Relaxed crystal structures

Sc4GeTe3 (Cmmm), relaxed in r2SCAN:
{"group": "Cmmm", "cell": {"a": 8.271, "b": 11.621, "c": 4.076}, "sites": [["Sc", "4g", 0.2794, 0, 0], ["Sc", "4j", 0, 0.2689, 0.5], ["Ge", "2c", 0.5, 0, 0.5], ["Te", "2d", 0, 0, 0.5], ["Te", "4e", 0.25, 0.25, 0]]}

Sc5SbTe5 (C2/m), relaxed in r2SCAN:
{"group": "C2/m", "cell": {"a": 13.084, "b": 5.879, "c": 8.268, "beta": 108.34}, "sites": [["Sc", "2a", 0, 0, 0], ["Sc", "4i", 0.3377, 0, 0.1694], ["Sc", "4i", 0.338, 0, 0.6687], ["Sb", "2b", 0, 0.5, 0], ["Te", "2d", 0, 0.5, 0.5], ["Te", "4i", 0.1667, 0, 0.3354], ["Te", "4i", 0.1677, 0, 0.8327]]}

Sc7Co2Te2 (Imm2), relaxed in r2SCAN:
{"group": "Imm2", "cell": {"a": 3.646, "b": 14.533, "c": 8.848}, "sites": [["Sc", "2a", 0, 0, 0], ["Sc", "4d", 0, 0.1361, 0.417], ["Sc", "4d", 0, 0.3134, 0.6262], ["Sc", "4d", 0, 0.3501, 0.2702], ["Co", "4d", 0, 0.2369, 0.9354], ["Te", "2a", 0, 0, 0.6654], ["Te", "2b", 0, 0.5, 0.7638]]}

Sc3Te2Se2 (C2/m), relaxed in r2SCAN:
{"group": "C2/m", "cell": {"a": 13.083, "b": 3.927, "c": 7.021, "beta": 98.9}, "sites": [["Sc", "2a", 0, 0, 0], ["Sc", "4i", 0.2459, 0, 0.7599], ["Te", "4i", 0.1206, 0, 0.3787], ["Se", "4i", 0.3731, 0, 0.1103]]}

Sc4GeTe3 (P2/c), relaxed in r2SCAN:
{"group": "P2/c", "cell": {"a": 7.156, "b": 8.232, "c": 7.066, "beta": 109.22}, "sites": [["Sc", "4g", 0.2196, 0.1114, 0.001], ["Sc", "4g", 0.2308, 0.3465, 0.4772], ["Ge", "2e", 0, 0.1186, 0.25], ["Te", "2e", 0, 0.62, 0.25], ["Te", "2f", 0.5, 0.3796, 0.25], ["Te", "2f", 0.5, 0.877, 0.25]]}
